Relaxed structures from a DFT study of N on Ga's site in GaN (P63mc)

They can include metastable forms and reference structures, such as a clean host or a free molecule. Learned potentials proposed many of the starting structures, and made any amorphous part.

A periodic cell (Ga149N151, charge +2), relaxed in HSE06:
300
Lattice="15.9242 0 0 -7.9621 13.7908 0 0 0 15.534" pbc="T T T"
Ga -0.013 1.832 0.002
Ga 3.164 1.821 0.008
Ga 6.349 1.792 0.02
Ga 9.553 1.819 0.007
Ga 12.735 1.836 0.001
Ga -1.597 4.591 0.002
Ga 1.566 4.588 0.008
Ga 4.724 4.566 0.031
Ga 11.16 4.6 0.014
Ga -0.001 7.357 0.003
Ga 3.134 7.36 0.02
Ga 9.822 7.51 0.048
Ga 1.588 10.117 0.004
Ga 4.759 10.122 0.007
Ga 7.971 10.123 0.014
Ga -6.378 12.871 0.002
Ga -3.184 12.87 0.003
Ga 0.001 12.866 0.004
Ga 3.183 12.87 0
Ga 6.365 12.869 0.001
N 7.951 4.617 1.877
N 6.381 7.336 1.876
N -3.183 7.357 1.944
N 9.555 7.356 1.919
N -4.775 10.114 1.944
N -1.589 10.116 1.948
N -0.007 1.835 1.953
N 3.179 1.834 1.957
N 6.367 1.838 1.959
N 9.549 1.844 1.95
N 12.733 1.838 1.952
N -1.599 4.596 1.953
N 1.585 4.595 1.957
N 4.765 4.59 1.961
N 11.143 4.597 1.951
N 0.002 7.356 1.953
N 3.183 7.354 1.959
N 1.596 10.114 1.955
N 4.779 10.106 1.95
N 7.96 10.11 1.951
N -6.374 12.867 1.953
N -3.184 12.873 1.953
N 0.002 12.874 1.955
N 3.185 12.872 1.952
N 6.365 12.867 1.952
Ga 1.583 0.915 2.594
Ga 4.77 0.917 2.6
Ga 7.961 0.916 2.6
Ga 11.145 0.919 2.596
Ga 14.326 0.916 2.592
Ga -0.009 3.672 2.594
Ga 3.167 3.668 2.603
Ga 6.361 3.676 2.584
Ga 9.551 3.681 2.576
Ga 12.741 3.671 2.596
Ga -1.587 6.433 2.592
Ga 1.586 6.431 2.6
Ga 4.771 6.429 2.584
Ga 7.958 6.434 2.566
Ga 11.169 6.424 2.598
Ga -3.177 9.198 2.588
Ga 0.001 9.195 2.592
Ga 3.182 9.195 2.6
Ga 6.37 9.189 2.576
Ga 9.555 9.219 2.598
Ga -4.777 11.958 2.592
Ga -1.591 11.953 2.592
Ga 1.593 11.953 2.594
Ga 4.775 11.951 2.596
Ga 7.957 11.957 2.596
N 1.588 0.917 4.543
N 4.778 0.923 4.548
N 7.962 0.924 4.549
N 11.141 0.921 4.547
N 14.326 0.916 4.543
N -0.005 3.675 4.543
N 3.183 3.677 4.55
N 6.373 3.684 4.532
N 9.545 3.685 4.525
N 12.733 3.678 4.544
N -1.59 6.435 4.54
N 1.596 6.435 4.548
N 4.785 6.436 4.532
N 7.965 6.438 4.511
N 11.149 6.436 4.534
N -3.182 9.196 4.535
N 0.003 9.195 4.542
N 3.189 9.192 4.549
N 6.371 9.183 4.525
N 9.556 9.196 4.534
N 4.776 11.946 4.547
N 7.959 11.947 4.544
N -4.777 11.955 4.54
N -1.59 11.955 4.542
N 1.594 11.953 4.545
Ga -0.005 1.836 5.18
Ga 3.179 1.835 5.182
Ga 6.369 1.842 5.182
Ga 9.553 1.846 5.184
Ga 12.737 1.838 5.183
Ga -1.596 4.597 5.18
Ga 1.586 4.595 5.182
Ga 4.776 4.597 5.178
Ga 7.962 4.6 5.174
Ga 11.142 4.595 5.179
Ga -3.177 7.36 5.176
Ga 0.001 7.357 5.18
Ga 3.188 7.353 5.182
Ga 6.372 7.354 5.174
Ga 9.561 7.359 5.166
Ga -4.769 10.118 5.176
Ga -1.588 10.116 5.178
Ga 1.594 10.115 5.181
Ga 4.782 10.109 5.184
Ga 7.958 10.11 5.179
Ga -6.371 12.869 5.18
Ga -3.183 12.872 5.18
Ga 0.001 12.872 5.181
Ga 3.185 12.872 5.185
Ga 6.367 12.87 5.183
N -0.006 1.836 7.132
N 3.181 1.836 7.133
N 12.735 1.839 7.136
N 6.37 1.851 7.139
N 9.553 1.855 7.144
N -1.598 4.598 7.131
N 1.588 4.595 7.133
N 4.777 4.597 7.139
N 7.96 4.605 7.13
N 11.137 4.597 7.134
N 3.195 7.35 7.139
N 6.376 7.35 7.13
N -3.177 7.36 7.122
N 0.006 7.357 7.131
N 9.567 7.363 7.109
N -4.77 10.118 7.122
N -1.586 10.117 7.129
N 1.6 10.114 7.134
N 4.79 10.104 7.144
N 7.957 10.105 7.134
N -6.372 12.867 7.131
N -3.181 12.876 7.131
N 0.004 12.878 7.134
N 3.188 12.874 7.14
N 6.368 12.868 7.136
Ga 7.986 6.45 7.738
Ga 1.585 0.915 7.764
Ga 4.775 0.922 7.764
Ga 7.963 0.923 7.767
Ga 11.144 0.923 7.773
Ga 14.327 0.917 7.768
Ga -0.008 3.674 7.764
Ga 3.175 3.672 7.76
Ga 6.371 3.685 7.77
Ga 9.546 3.691 7.782
Ga 12.735 3.679 7.766
Ga -1.589 6.438 7.764
Ga 1.593 6.433 7.764
Ga 4.785 6.434 7.771
Ga 11.158 6.443 7.76
Ga -3.178 9.198 7.764
Ga 0.004 9.196 7.765
Ga 3.188 9.193 7.767
Ga 6.377 9.18 7.782
Ga 9.566 9.2 7.76
Ga 4.779 11.948 7.773
Ga 7.961 11.948 7.766
Ga -4.774 11.955 7.764
Ga -1.589 11.955 7.765
Ga 1.594 11.953 7.768
N 1.583 0.914 9.718
N 4.78 0.931 9.72
N 7.962 0.929 9.725
N 11.132 0.93 9.733
N 14.321 0.914 9.723
N -0.01 3.672 9.718
N 3.172 3.671 9.716
N 12.727 3.679 9.721
N -1.58 6.436 9.715
N 1.604 6.432 9.72
N 11.17 6.44 9.699
N 8.012 6.465 9.689
N -3.174 9.201 9.715
N 0.01 9.196 9.719
N 3.194 9.19 9.725
N 9.57 9.212 9.7
N 4.778 11.934 9.733
N 7.957 11.941 9.721
N -4.771 11.963 9.715
N -1.586 11.96 9.719
N 1.595 11.954 9.723
N 6.377 3.702 9.753
N 9.517 3.715 9.775
N 4.802 6.43 9.754
N 6.384 9.143 9.776
Ga 3.173 1.829 10.347
Ga 6.371 1.842 10.343
Ga -1.598 4.6 10.348
Ga 1.577 4.592 10.347
Ga 4.749 4.581 10.348
Ga 11.151 4.622 10.349
Ga 7.936 4.685 10.329
Ga 6.432 7.289 10.329
Ga 0.007 7.358 10.347
Ga 3.188 7.355 10.343
Ga 7.985 10.105 10.349
Ga -6.37 12.865 10.348
Ga -3.179 12.876 10.347
Ga -0.009 1.834 10.352
Ga 12.734 1.842 10.355
Ga 9.542 1.858 10.361
Ga -3.17 7.362 10.352
Ga 9.607 7.385 10.399
Ga -4.764 10.123 10.352
Ga -1.584 10.119 10.351
Ga 1.598 10.115 10.353
Ga 4.787 10.094 10.361
Ga 0.004 12.875 10.353
Ga 3.185 12.872 10.354
Ga 6.37 12.866 10.355
N -0.014 1.831 12.307
N 3.168 1.819 12.305
N 12.728 1.845 12.31
N 6.373 1.855 12.304
N 9.518 1.914 12.323
N -1.603 4.598 12.304
N 1.567 4.592 12.305
N 4.708 4.557 12.309
N 11.137 4.624 12.308
N -3.136 7.363 12.305
N 0.019 7.361 12.302
N 3.2 7.35 12.304
N 9.666 7.42 12.269
N 4.824 10.044 12.323
N -1.571 10.126 12.306
N 1.613 10.114 12.31
N 7.981 10.092 12.308
N -4.746 10.152 12.305
N -6.375 12.862 12.304
N -3.171 12.886 12.302
N 0.011 12.89 12.31
N 3.189 12.874 12.311
N 6.369 12.859 12.31
N 7.758 4.933 12.453
N 6.558 7.01 12.453
Ga 1.571 0.903 12.942
Ga 4.761 0.91 12.942
Ga 11.139 0.934 12.942
Ga 14.319 0.913 12.942
Ga -0.025 3.667 12.942
Ga 12.736 3.685 12.941
Ga -1.576 6.438 12.934
Ga 1.576 6.426 12.942
Ga 11.142 6.49 12.899
Ga -3.17 9.202 12.925
Ga 0.01 9.198 12.94
Ga 9.598 9.163 12.899
Ga 4.785 11.938 12.942
Ga 7.966 11.946 12.941
Ga -4.767 11.966 12.934
Ga -1.584 11.959 12.94
Ga 1.595 11.954 12.945
Ga 7.96 0.927 12.954
Ga 3.112 3.636 12.951
Ga 6.227 3.622 12.982
Ga 9.6 3.735 12.985
Ga 4.657 6.341 12.982
Ga 3.19 9.189 12.954
Ga 6.442 9.205 12.985
N 7.369 6.094 13.101
N 7.585 6.218 14.366
N 1.577 0.912 14.895
N 4.761 0.914 14.894
N 7.955 0.923 14.902
N 11.138 0.922 14.893
N 14.32 0.913 14.896
N 6.31 3.638 14.901
N -0.015 3.668 14.895
N 3.154 3.66 14.9
N 9.55 3.688 14.899
N 12.728 3.678 14.895
N -1.579 6.426 14.891
N 1.58 6.425 14.894
N 4.713 6.404 14.901
N 11.171 6.427 14.882
N -3.18 9.197 14.89
N 0.004 9.193 14.895
N 3.184 9.186 14.902
N 6.376 9.185 14.899
N 9.559 9.219 14.882
N 4.774 11.943 14.893
N 7.956 11.942 14.895
N -4.779 11.969 14.891
N -1.592 11.957 14.895
N 1.593 11.952 14.898
Ga 7.924 4.489 15.481
Ga -3.132 7.364 15.527
Ga 6.257 7.377 15.48
Ga -1.583 10.119 15.53
Ga -4.743 10.155 15.527

A periodic cell (Ga149N151, charge +1, net moment 1 μB), relaxed in HSE06:
300
Lattice="15.9242 0 0 -7.9621 13.7908 0 0 0 15.534" pbc="T T T"
Ga 3.112 1.886 0.025
Ga 12.81 1.886 0.025
Ga -1.599 4.511 0.025
Ga 1.597 4.511 0.025
Ga 4.782 4.6 0.004
Ga 7.961 4.594 0
Ga 11.141 4.6 0.004
Ga -0.001 7.333 0.006
Ga 6.366 7.356 0
Ga 9.556 7.356 0
Ga -1.593 10.113 0.001
Ga 1.592 10.113 0.001
Ga 7.961 10.107 0.004
Ga -6.448 12.909 0.025
Ga -3.204 12.882 0.006
Ga -0.001 12.871 0.001
Ga 3.203 12.882 0.006
Ga 6.446 12.909 0.025
N 3.165 1.834 1.95
N 6.362 1.836 1.946
N 9.561 1.836 1.946
N 12.757 1.834 1.95
N -1.58 4.582 1.95
N 1.579 4.582 1.95
N -3.18 7.35 1.946
N 3.178 7.35 1.946
N -4.779 10.12 1.946
N 4.778 10.12 1.946
N -6.376 12.89 1.95
N 6.375 12.89 1.95
N 4.77 4.593 1.952
N 7.961 4.595 1.951
N 11.153 4.593 1.952
N -0.001 7.352 1.952
N 6.367 7.356 1.951
N 9.555 7.356 1.951
N -1.593 10.113 1.951
N 1.591 10.113 1.951
N 7.961 10.121 1.952
N -3.188 12.873 1.952
N -0.001 12.87 1.951
N 3.187 12.873 1.952
N -0.001 1.839 2.107
Ga 1.561 0.937 2.614
Ga 4.769 0.919 2.586
Ga 7.961 0.919 2.583
Ga 11.153 0.919 2.586
Ga 14.362 0.937 2.614
Ga -0.001 3.642 2.614
Ga 3.179 3.675 2.601
Ga 6.368 3.676 2.589
Ga 9.555 3.676 2.589
Ga 12.743 3.675 2.601
Ga -1.589 6.429 2.586
Ga 1.588 6.429 2.586
Ga 4.774 6.435 2.589
Ga 7.961 6.435 2.588
Ga 11.148 6.435 2.589
Ga -3.186 9.194 2.583
Ga -0.001 9.193 2.589
Ga 3.184 9.194 2.583
Ga 6.368 9.195 2.589
Ga 9.555 9.195 2.589
Ga -4.781 11.958 2.586
Ga -1.594 11.952 2.589
Ga 1.592 11.952 2.589
Ga 4.78 11.958 2.586
Ga 7.961 11.957 2.601
N 4.778 0.921 4.537
N 7.961 0.92 4.536
N 11.145 0.921 4.537
N 3.184 3.677 4.544
N 6.369 3.677 4.54
N 9.554 3.677 4.54
N 12.738 3.677 4.544
N -1.595 6.436 4.537
N 1.593 6.436 4.537
N 4.776 6.436 4.54
N 7.961 6.435 4.54
N 11.146 6.436 4.54
N -3.186 9.193 4.536
N -0.001 9.193 4.54
N 3.185 9.193 4.536
N 6.369 9.194 4.54
N 9.554 9.194 4.54
N -4.779 11.95 4.537
N 4.777 11.95 4.537
N -1.594 11.952 4.54
N 1.592 11.952 4.54
N 7.961 11.952 4.544
N 1.607 0.91 4.575
N 14.315 0.91 4.575
N -0.001 3.695 4.575
Ga -0.001 1.839 5.163
Ga 3.19 1.838 5.185
Ga 6.37 1.838 5.176
Ga 9.552 1.838 5.176
Ga 12.733 1.838 5.185
Ga -1.595 4.602 5.185
Ga 1.594 4.602 5.185
Ga 4.778 4.598 5.178
Ga 7.961 4.597 5.177
Ga 11.144 4.598 5.178
Ga -3.186 7.356 5.176
Ga -0.001 7.354 5.175
Ga 3.184 7.356 5.176
Ga 6.369 7.355 5.177
Ga 9.554 7.355 5.177
Ga -4.777 10.112 5.176
Ga -1.594 10.113 5.176
Ga 1.592 10.113 5.176
Ga 4.775 10.112 5.176
Ga 7.961 10.111 5.178
Ga -6.367 12.867 5.185
Ga -3.187 12.872 5.175
Ga -0.001 12.872 5.176
Ga 3.185 12.872 5.175
Ga 6.365 12.867 5.185
N -0.001 1.839 7.13
N 3.193 1.843 7.136
N 6.37 1.838 7.13
N 9.552 1.838 7.13
N 12.729 1.843 7.136
N -1.601 4.603 7.136
N 1.6 4.603 7.136
N 4.779 4.598 7.132
N 7.961 4.597 7.131
N 11.144 4.598 7.132
N -3.186 7.357 7.13
N -0.001 7.355 7.13
N 3.184 7.357 7.13
N 6.369 7.355 7.131
N 9.554 7.355 7.131
N -4.777 10.112 7.13
N -1.594 10.113 7.13
N 1.592 10.113 7.13
N 4.775 10.112 7.13
N 7.961 10.11 7.132
N -6.369 12.861 7.136
N -3.186 12.871 7.13
N -0.001 12.872 7.13
N 3.184 12.871 7.13
N 6.368 12.861 7.136
Ga 1.598 0.915 7.742
Ga 14.324 0.915 7.742
Ga -0.001 3.685 7.742
Ga 4.781 0.918 7.767
Ga 7.961 0.919 7.767
Ga 11.142 0.918 7.767
Ga 3.188 3.68 7.766
Ga 6.37 3.676 7.766
Ga 9.552 3.676 7.766
Ga 12.734 3.68 7.766
Ga -1.595 6.44 7.767
Ga 1.593 6.44 7.767
Ga 4.776 6.437 7.766
Ga 7.961 6.435 7.765
Ga 11.146 6.437 7.766
Ga -3.185 9.194 7.767
Ga -0.001 9.194 7.764
Ga 3.184 9.194 7.767
Ga 6.367 9.193 7.766
Ga 9.555 9.193 7.766
Ga -4.775 11.948 7.767
Ga 4.773 11.948 7.767
Ga 7.961 11.947 7.766
Ga -1.593 11.951 7.764
Ga 1.591 11.951 7.764
N 1.602 0.913 9.697
N 4.778 0.918 9.724
N 7.961 0.92 9.724
N 11.144 0.918 9.724
N 14.32 0.913 9.697
N -0.001 3.69 9.697
N 3.185 3.678 9.724
N 6.369 3.676 9.722
N 9.553 3.676 9.722
N 12.738 3.678 9.724
N -1.594 6.437 9.724
N 1.592 6.437 9.724
N 4.775 6.437 9.722
N 7.961 6.435 9.72
N 11.147 6.437 9.722
N -3.186 9.193 9.724
N -0.001 9.194 9.721
N 3.184 9.193 9.724
N 6.367 9.194 9.722
N 9.555 9.194 9.722
N -4.776 11.951 9.724
N -1.593 11.952 9.721
N 1.592 11.952 9.721
N 4.775 11.951 9.724
N 7.961 11.951 9.724
Ga -0.001 1.839 10.256
Ga 3.185 1.837 10.34
Ga 12.737 1.837 10.34
Ga -1.593 4.598 10.34
Ga 1.591 4.598 10.34
Ga -6.369 12.871 10.34
Ga 6.367 12.871 10.34
Ga 6.369 1.838 10.358
Ga 9.553 1.838 10.358
Ga 4.78 4.599 10.352
Ga 7.961 4.597 10.354
Ga 11.143 4.599 10.352
Ga -3.185 7.356 10.358
Ga -0.001 7.357 10.355
Ga 3.184 7.356 10.358
Ga 6.369 7.355 10.354
Ga 9.553 7.355 10.354
Ga -4.777 10.113 10.358
Ga -1.593 10.113 10.355
Ga 1.591 10.113 10.355
Ga 4.776 10.113 10.358
Ga 7.961 10.109 10.352
Ga -3.184 12.87 10.355
Ga -0.001 12.87 10.355
Ga 3.182 12.87 10.355
N -0.001 1.839 12.189
N 3.167 1.836 12.312
N 6.361 1.835 12.318
N 9.562 1.835 12.318
N 12.756 1.836 12.312
N -1.582 4.583 12.312
N 1.581 4.583 12.312
N 4.774 4.595 12.308
N 7.961 4.595 12.31
N 11.149 4.595 12.308
N -3.179 7.35 12.318
N 3.177 7.35 12.318
N -0.001 7.351 12.312
N 6.368 7.356 12.31
N 9.555 7.356 12.31
N -4.779 10.122 12.318
N -1.593 10.113 12.311
N 1.591 10.113 12.311
N 4.777 10.122 12.318
N 7.961 10.116 12.308
N -6.377 12.887 12.312
N -3.189 12.873 12.312
N -0.001 12.871 12.312
N 3.188 12.873 12.312
N 6.375 12.887 12.312
Ga 1.546 0.945 12.859
Ga 4.763 0.918 12.943
Ga 7.961 0.918 12.945
Ga 11.16 0.918 12.943
Ga 14.376 0.945 12.859
Ga -0.001 3.625 12.859
Ga 3.186 3.678 12.931
Ga 6.369 3.677 12.943
Ga 9.554 3.677 12.943
Ga 12.737 3.678 12.931
Ga -1.586 6.424 12.943
Ga 1.584 6.424 12.943
Ga 4.776 6.436 12.943
Ga 7.961 6.435 12.944
Ga 11.146 6.436 12.943
Ga -3.184 9.194 12.945
Ga -0.001 9.192 12.944
Ga 3.183 9.194 12.945
Ga 6.369 9.194 12.943
Ga 9.554 9.194 12.943
Ga 7.961 11.95 12.931
Ga -4.784 11.964 12.943
Ga -1.595 11.953 12.944
Ga 1.593 11.953 12.944
Ga 4.782 11.964 12.943
N 4.691 0.933 14.901
N 7.961 0.923 14.901
N 11.231 0.933 14.901
N 1.234 1.126 14.868
N 14.689 1.126 14.868
N -0.001 3.264 14.868
N 3.183 3.677 14.885
N 6.364 3.675 14.896
N 9.559 3.675 14.896
N 12.739 3.677 14.885
N -1.563 6.355 14.901
N 1.561 6.355 14.901
N 4.772 6.432 14.896
N 7.961 6.435 14.898
N 11.151 6.432 14.896
N -3.189 9.192 14.901
N -0.001 9.178 14.9
N 3.187 9.192 14.901
N 6.369 9.199 14.896
N 9.553 9.199 14.896
N -4.833 12.019 14.901
N -1.607 11.96 14.9
N 1.605 11.96 14.9
N 4.831 12.019 14.901
N 7.961 11.953 14.885
N -0.001 1.839 15.151
Ga 6.346 1.839 15.532
Ga 9.576 1.839 15.532
Ga -3.175 7.335 15.532
Ga 3.173 7.335 15.532
Ga -4.79 10.132 15.532
Ga 4.788 10.132 15.532

A periodic cell (Ga149N151), relaxed in HSE06:
300
Lattice="15.9242 0 0 -7.9621 13.7908 0 0 0 15.534" pbc="T T T"
Ga 3.079 1.869 0.013
Ga 12.844 1.869 0.013
Ga -1.566 4.491 0.013
Ga 1.565 4.491 0.013
Ga 4.77 4.593 0.004
Ga 7.962 4.592 0.001
Ga 11.154 4.593 0.004
Ga 0 7.329 0.004
Ga 6.366 7.357 0.001
Ga 9.558 7.357 0.001
Ga -1.594 10.113 0.002
Ga 1.593 10.113 0.002
Ga 7.962 10.121 0.004
Ga -6.449 12.947 0.014
Ga -3.208 12.884 0.004
Ga 0 12.872 0.002
Ga 3.207 12.884 0.004
Ga 6.448 12.947 0.013
N 3.166 1.833 1.948
N 6.363 1.836 1.946
N 9.56 1.836 1.946
N 12.757 1.833 1.948
N -1.579 4.584 1.948
N 1.578 4.584 1.948
N -3.18 7.351 1.946
N 3.18 7.351 1.946
N -4.779 10.119 1.946
N 4.778 10.119 1.946
N -6.374 12.89 1.948
N 6.374 12.89 1.948
N 4.768 4.592 1.954
N 7.962 4.595 1.953
N 11.155 4.592 1.954
N 0 7.352 1.952
N 6.368 7.356 1.953
N 9.556 7.356 1.953
N -1.592 10.114 1.952
N 1.591 10.114 1.952
N 7.962 10.123 1.954
N -3.188 12.873 1.952
N 0 12.87 1.952
N 3.187 12.873 1.952
N 0 1.839 2.441
Ga 1.578 0.927 2.648
Ga 4.766 0.922 2.584
Ga 7.962 0.92 2.582
Ga 11.157 0.922 2.584
Ga 14.345 0.927 2.648
Ga 0 3.662 2.648
Ga 3.172 3.67 2.598
Ga 6.366 3.676 2.588
Ga 9.557 3.676 2.588
Ga 12.752 3.67 2.598
Ga -1.59 6.425 2.584
Ga 1.589 6.425 2.584
Ga 4.774 6.434 2.588
Ga 7.962 6.436 2.588
Ga 11.15 6.434 2.588
Ga -3.186 9.193 2.582
Ga 0 9.191 2.589
Ga 3.185 9.193 2.582
Ga 6.369 9.197 2.588
Ga 9.554 9.198 2.588
Ga -4.785 11.96 2.584
Ga -1.595 11.953 2.589
Ga 1.594 11.953 2.589
Ga 4.784 11.96 2.584
Ga 7.962 11.966 2.598
N 4.788 0.92 4.537
N 7.962 0.919 4.536
N 11.136 0.92 4.537
N 3.185 3.678 4.547
N 6.37 3.678 4.54
N 9.553 3.678 4.54
N 12.738 3.678 4.547
N -1.599 6.444 4.537
N 1.598 6.444 4.537
N 4.778 6.436 4.54
N 7.962 6.436 4.541
N 11.146 6.436 4.54
N -3.185 9.194 4.536
N 0 9.194 4.541
N 3.185 9.194 4.536
N 6.369 9.193 4.54
N 9.554 9.193 4.54
N -4.773 11.942 4.537
N 4.773 11.942 4.537
N -1.592 11.952 4.541
N 1.592 11.952 4.541
N 7.962 11.951 4.547
N 1.65 0.886 4.615
N 14.273 0.886 4.615
N 0 3.744 4.615
Ga 0 1.839 5.061
Ga 3.202 1.838 5.199
Ga 6.373 1.838 5.176
Ga 9.55 1.838 5.176
Ga 12.721 1.838 5.199
Ga -1.601 4.612 5.199
Ga 1.6 4.612 5.199
Ga 4.778 4.597 5.177
Ga 7.962 4.597 5.177
Ga 11.146 4.597 5.177
Ga -3.186 7.359 5.176
Ga 0 7.353 5.174
Ga 3.186 7.359 5.176
Ga 6.369 7.355 5.177
Ga 9.554 7.355 5.177
Ga -4.775 10.11 5.176
Ga -1.594 10.113 5.176
Ga 1.593 10.113 5.176
Ga 4.774 10.11 5.176
Ga 7.962 10.112 5.177
Ga -6.361 12.856 5.199
Ga -3.187 12.872 5.174
Ga 0 12.872 5.176
Ga 3.186 12.872 5.174
Ga 6.36 12.856 5.199
N 0 1.839 7.09
N 3.202 1.847 7.146
N 6.373 1.838 7.132
N 9.551 1.838 7.132
N 12.721 1.847 7.146
N -1.609 4.608 7.146
N 1.608 4.608 7.146
N 4.783 4.6 7.132
N 7.962 4.597 7.132
N 11.141 4.6 7.132
N -3.187 7.358 7.132
N 0 7.356 7.13
N 3.186 7.358 7.132
N 6.37 7.355 7.132
N 9.554 7.355 7.132
N -4.776 10.11 7.132
N -1.593 10.113 7.131
N 1.593 10.113 7.131
N 4.775 10.11 7.132
N 7.962 10.106 7.132
N -6.368 12.852 7.146
N -3.185 12.871 7.13
N 0 12.872 7.131
N 3.184 12.871 7.13
N 6.367 12.852 7.146
Ga 1.589 0.921 7.721
Ga 14.334 0.921 7.721
Ga 0 3.674 7.721
Ga 4.783 0.918 7.771
Ga 7.962 0.919 7.769
Ga 11.141 0.918 7.771
Ga 3.192 3.682 7.772
Ga 6.371 3.677 7.767
Ga 9.553 3.677 7.767
Ga 12.732 3.682 7.772
Ga -1.594 6.441 7.771
Ga 1.594 6.441 7.771
Ga 4.777 6.437 7.767
Ga 7.962 6.436 7.767
Ga 11.146 6.437 7.767
Ga -3.185 9.194 7.769
Ga 0 9.194 7.765
Ga 3.185 9.194 7.769
Ga 6.368 9.193 7.767
Ga 9.556 9.193 7.767
Ga -4.774 11.948 7.771
Ga 4.773 11.948 7.771
Ga 7.962 11.944 7.772
Ga -1.593 11.952 7.765
Ga 1.592 11.952 7.765
N 1.603 0.913 9.681
N 4.782 0.917 9.726
N 7.962 0.92 9.726
N 11.142 0.917 9.726
N 14.32 0.913 9.681
N 0 3.69 9.681
N 3.188 3.679 9.725
N 6.37 3.676 9.724
N 9.554 3.676 9.724
N 12.735 3.679 9.725
N -1.593 6.441 9.726
N 1.592 6.441 9.726
N 4.776 6.437 9.724
N 7.962 6.436 9.723
N 11.147 6.437 9.724
N -3.186 9.193 9.727
N 0 9.195 9.722
N 3.185 9.193 9.726
N 6.368 9.194 9.724
N 9.556 9.194 9.724
N -4.773 11.949 9.726
N 4.772 11.949 9.726
N 7.962 11.948 9.725
N -1.592 11.951 9.722
N 1.591 11.951 9.722
Ga 0 1.839 10.25
Ga 3.181 1.836 10.337
Ga 12.742 1.836 10.337
Ga -1.589 4.596 10.337
Ga 1.588 4.596 10.337
Ga -6.369 12.875 10.337
Ga 6.368 12.875 10.337
Ga 6.369 1.838 10.362
Ga 9.555 1.838 10.362
Ga 4.778 4.598 10.357
Ga 7.962 4.596 10.357
Ga 11.145 4.598 10.357
Ga -3.184 7.355 10.362
Ga 0 7.357 10.358
Ga 3.183 7.355 10.362
Ga 6.369 7.355 10.357
Ga 9.554 7.355 10.357
Ga -4.777 10.114 10.362
Ga -1.592 10.113 10.358
Ga 1.591 10.113 10.358
Ga 4.776 10.114 10.362
Ga 7.962 10.111 10.357
Ga -3.183 12.87 10.358
Ga 0 12.871 10.358
Ga 3.183 12.87 10.358
N 0 1.839 12.17
N 3.17 1.836 12.3
N 6.362 1.835 12.32
N 9.561 1.835 12.32
N 12.754 1.836 12.3
N -1.583 4.585 12.3
N 1.582 4.585 12.3
N 4.774 4.595 12.311
N 7.962 4.595 12.313
N 11.149 4.595 12.311
N -3.178 7.35 12.32
N 0 7.352 12.313
N 3.178 7.35 12.32
N 6.368 7.356 12.313
N 9.556 7.356 12.313
N -4.778 10.121 12.32
N -1.592 10.113 12.313
N 1.591 10.113 12.313
N 4.777 10.121 12.32
N 7.962 10.116 12.311
N -6.375 12.885 12.3
N -3.188 12.873 12.313
N 0 12.871 12.313
N 3.187 12.873 12.313
N 6.375 12.885 12.3
Ga 1.541 0.949 12.87
Ga 4.757 0.921 12.944
Ga 7.962 0.918 12.949
Ga 11.166 0.921 12.944
Ga 14.383 0.949 12.87
Ga 0 3.618 12.87
Ga 3.18 3.675 12.93
Ga 6.367 3.677 12.947
Ga 9.556 3.677 12.947
Ga 12.744 3.675 12.93
Ga -1.585 6.418 12.944
Ga 1.584 6.418 12.944
Ga 4.775 6.434 12.947
Ga 7.962 6.436 12.947
Ga 11.148 6.434 12.947
Ga -3.185 9.194 12.949
Ga 0 9.19 12.947
Ga 3.184 9.194 12.949
Ga 6.37 9.196 12.947
Ga 9.554 9.196 12.947
Ga -4.789 11.968 12.944
Ga -1.596 11.953 12.947
Ga 1.595 11.953 12.947
Ga 4.788 11.968 12.944
Ga 7.962 11.958 12.93
N 1.263 1.11 14.833
N 14.661 1.11 14.833
N 0 3.297 14.833
N 4.691 0.934 14.901
N 7.962 0.924 14.903
N 11.232 0.934 14.901
N 3.177 3.673 14.885
N 6.363 3.676 14.899
N 9.561 3.676 14.899
N 12.747 3.673 14.885
N -1.563 6.354 14.901
N 1.562 6.354 14.901
N 4.772 6.431 14.899
N 7.962 6.436 14.901
N 11.151 6.431 14.899
N -3.189 9.191 14.903
N 0 9.178 14.902
N 3.189 9.191 14.903
N 6.371 9.2 14.899
N 9.552 9.2 14.899
N -4.834 12.019 14.901
N -1.606 11.96 14.902
N 1.606 11.96 14.902
N 4.833 12.019 14.901
N 7.962 11.961 14.885
N 0 1.839 15.258
Ga 6.34 1.838 15.531
Ga 9.583 1.838 15.532
Ga -3.17 7.33 15.532
Ga 3.169 7.33 15.532
Ga -4.792 10.138 15.532
Ga 4.791 10.138 15.532
